Relaxed surfaces of Al2NiRu (Fm-3m)

Miller indices refer to the conventional cell with roughly a = 5.8 Å. A slab's termination, or an adsorbate's site, needn't be the most stable one. Unless it was free, the lattice is the bulk crystal's, which may come from another functional.

A (110) slab (8 Al, 4 Ni and 4 Ru atoms), relaxed in RPBE:
16
Lattice="4.1983 0 0 0 5.9373 0 0 0 20.7175" pbc="T T F"
Al 2.099 1.482 7.137
Al 2.099 4.455 7.137
Ni 0 0 7.332
Ru 0 2.969 7.27
Ru 2.099 0 9.309
Al 0 1.506 9.309
Ni 2.099 2.969 9.335
Al 0 4.431 9.309
Ni 0 0 11.382
Al 2.099 1.462 11.408
Ru 0 2.969 11.408
Al 2.099 4.475 11.408
Ru 2.099 0 13.448
Ni 2.099 2.969 13.386
Al 0 1.486 13.58
Al 0 4.451 13.58

A (110) slab with Cl added as an adsorbate (16 Al, 1 Cl, 8 Ni and 8 Ru atoms), relaxed in RPBE with the first 16 atoms held:
33
Lattice="4.1983 5.9373 0 -4.1983 5.9373 0 0 0 20.7175" pbc="T T F"
Al -2.099 4.455 5.887
Al 2.099 4.455 5.887
Al -2.099 7.42 5.887
Al 2.099 7.42 5.887
Ru 0 2.969 6.02
Ru 0 8.906 6.02
Ni 0 0 6.082
Ni 0 5.937 6.082
Al 0 1.506 8.059
Ni -2.099 2.969 8.085
Ni 2.099 2.969 8.085
Al 0 4.431 8.059
Ru -2.099 5.937 8.059
Ru 2.099 5.937 8.059
Al 0 7.444 8.059
Al 0 10.368 8.059
Ni -4.188 5.935 10.148
Ni -0.008 5.946 10.122
Ru 0.002 2.957 10.159
Al -2.092 4.473 10.162
Al 2.101 4.477 10.151
Al -2.09 7.39 10.17
Al 2.103 7.41 10.161
Ru 0.019 8.925 10.175
Ni -2.067 8.874 12.124
Ni -2 2.985 12.193
Ru -2.005 5.859 12.244
Ru 2.129 5.967 12.187
Al 0.074 1.453 12.318
Al 0.122 4.437 12.262
Al 0 7.408 12.281
Al -0.073 10.392 12.331
Cl -2.742 4.177 14.154

A (110) slab with Cl added as an adsorbate (16 Al, 1 Cl, 8 Ni and 8 Ru atoms), relaxed in RPBE with the first 16 atoms held:
33
Lattice="4.1983 5.9373 0 -4.1983 5.9373 0 0 0 20.7175" pbc="T T F"
Al -2.099 4.455 5.887
Al 2.099 4.455 5.887
Al -2.099 7.42 5.887
Al 2.099 7.42 5.887
Ru 0 2.969 6.02
Ru 0 8.906 6.02
Ni 0 0 6.082
Ni 0 5.937 6.082
Al 0 1.506 8.059
Ni -2.099 2.969 8.085
Ni 2.099 2.969 8.085
Al 0 4.431 8.059
Ru -2.099 5.937 8.059
Ru 2.099 5.937 8.059
Al 0 7.444 8.059
Al 0 10.368 8.059
Al 2.092 4.471 10.148
Ni -0.01 5.938 10.127
Ni 4.188 5.936 10.127
Al -2.106 7.404 10.148
Ru -0.015 2.969 10.195
Al -2.099 4.471 10.157
Al 2.099 7.404 10.157
Ru 0.015 8.906 10.172
Ni 2.076 2.969 12.107
Ru -2.157 5.937 12.175
Ru 2.041 5.938 12.175
Ni 1.973 8.906 12.195
Al -0.023 1.48 12.34
Al -0.023 4.457 12.34
Al -0.078 7.406 12.311
Al -0.078 10.406 12.311
Cl -0.983 2.969 14.215

A (110) slab with Cl added as an adsorbate (16 Al, 1 Cl, 8 Ni and 8 Ru atoms), relaxed in RPBE with the first 16 atoms held:
33
Lattice="4.1983 5.9373 0 -4.1983 5.9373 0 0 0 20.7175" pbc="T T F"
Al -2.099 4.455 5.887
Al 2.099 4.455 5.887
Al -2.099 7.42 5.887
Al 2.099 7.42 5.887
Ru 0 2.969 6.02
Ru 0 8.906 6.02
Ni 0 0 6.082
Ni 0 5.937 6.082
Al 0 1.506 8.059
Ni -2.099 2.969 8.085
Ni 2.099 2.969 8.085
Al 0 4.431 8.059
Ru -2.099 5.937 8.059
Ru 2.099 5.937 8.059
Al 0 7.444 8.059
Al 0 10.368 8.059
Ni -4.185 5.944 10.132
Ni -0.013 5.944 10.132
Ru -0.005 2.967 10.162
Al -2.099 4.47 10.163
Al 2.099 4.477 10.153
Al -2.099 7.396 10.169
Al 2.099 7.407 10.171
Ru 0.005 8.905 10.162
Ni -2.099 8.876 12.132
Ni -2.099 2.983 12.204
Ru 2.099 5.95 12.194
Al 0.037 1.46 12.311
Al 0.081 4.445 12.281
Ru -2.099 5.845 12.257
Al -0.037 7.397 12.311
Al -0.081 10.383 12.281
Cl -2.099 4.206 14.231

A (110) slab with Cl added as an adsorbate (16 Al, 1 Cl, 8 Ni and 8 Ru atoms), relaxed in RPBE with the first 16 atoms held:
33
Lattice="4.1983 5.9373 0 -4.1983 5.9373 0 0 0 20.7175" pbc="T T F"
Al -2.099 4.455 5.887
Al 2.099 4.455 5.887
Al -2.099 7.42 5.887
Al 2.099 7.42 5.887
Ru 0 2.969 6.02
Ru 0 8.906 6.02
Ni 0 0 6.082
Ni 0 5.937 6.082
Al 0 1.506 8.059
Ni -2.099 2.969 8.085
Ni 2.099 2.969 8.085
Al 0 4.431 8.059
Ru -2.099 5.937 8.059
Ru 2.099 5.937 8.059
Al 0 7.444 8.059
Al 0 10.368 8.059
Ni 0 0 10.13
Ni 0 5.937 10.13
Ru 0.01 2.969 10.164
Al -2.099 4.475 10.162
Al 2.099 4.47 10.167
Al -2.099 7.404 10.167
Al 2.099 7.4 10.162
Ru -0.01 8.906 10.164
Ni -2.099 2.969 12.129
Ni 2.099 2.969 12.209
Ru -2.099 5.948 12.195
Ru 2.099 5.927 12.195
Al -0.034 1.482 12.307
Al -0.034 4.455 12.307
Al 0.034 7.419 12.307
Al 0.034 10.393 12.307
Cl 2.099 2.969 14.449

A (110) slab with OH added as an adsorbate (16 Al, 1 H, 8 Ni, 1 O and 8 Ru atoms), relaxed in RPBE with the first 16 atoms held:
34
Lattice="4.1983 5.9373 0 -4.1983 5.9373 0 0 0 20.7175" pbc="T T F"
Al -2.099 4.455 5.887
Al 2.099 4.455 5.887
Al -2.099 7.42 5.887
Al 2.099 7.42 5.887
Ru 0 2.969 6.02
Ru 0 8.906 6.02
Ni 0 0 6.082
Ni 0 5.937 6.082
Al 0 1.506 8.059
Ni -2.099 2.969 8.085
Ni 2.099 2.969 8.085
Al 0 4.431 8.059
Ru -2.099 5.937 8.059
Ru 2.099 5.937 8.059
Al 0 7.444 8.059
Al 0 10.368 8.059
Al -2.091 4.47 10.141
Al 2.094 4.476 10.149
Ni -4.188 5.937 10.132
Ni 0.011 5.938 10.132
Al -2.104 7.398 10.149
Al 2.107 7.404 10.141
Ru 0.011 2.969 10.207
Ru -0.013 8.906 10.173
Ni -1.952 8.906 12.138
Ni 2.077 8.906 12.089
Ru -2.041 5.926 12.171
Ru 2.157 5.948 12.171
Al 0.063 7.398 12.336
Al 0.063 10.414 12.336
Al 0.04 1.488 12.392
Al 0.04 4.449 12.392
O 0.58 2.969 13.615
H 0.846 2.969 14.552

A (110) slab with OH added as an adsorbate (16 Al, 1 H, 8 Ni, 1 O and 8 Ru atoms), relaxed in RPBE with the first 16 atoms held:
34
Lattice="4.1983 5.9373 0 -4.1983 5.9373 0 0 0 20.7175" pbc="T T F"
Al -2.099 4.455 5.887
Al 2.099 4.455 5.887
Al -2.099 7.42 5.887
Al 2.099 7.42 5.887
Ru 0 2.969 6.02
Ru 0 8.906 6.02
Ni 0 0 6.082
Ni 0 5.937 6.082
Al 0 1.506 8.059
Ni -2.099 2.969 8.085
Ni 2.099 2.969 8.085
Al 0 4.431 8.059
Ru -2.099 5.937 8.059
Ru 2.099 5.937 8.059
Al 0 7.444 8.059
Al 0 10.368 8.059
Al -2.09 4.475 10.141
Al 2.09 4.475 10.141
Ni 0 5.939 10.133
Al -2.108 7.4 10.141
Al 2.108 7.4 10.141
Ni 0 11.873 10.133
Ru 0 2.969 10.228
Ru 0 8.906 10.165
Ni -1.999 8.906 12.093
Ni 1.999 8.906 12.093
Ru -2.099 5.937 12.171
Ru 2.099 5.937 12.171
Al 0 7.394 12.342
Al 0 10.418 12.342
Al 0 1.488 12.421
Al 0 4.449 12.42
O 0 2.968 13.708
H 0 2.968 14.682
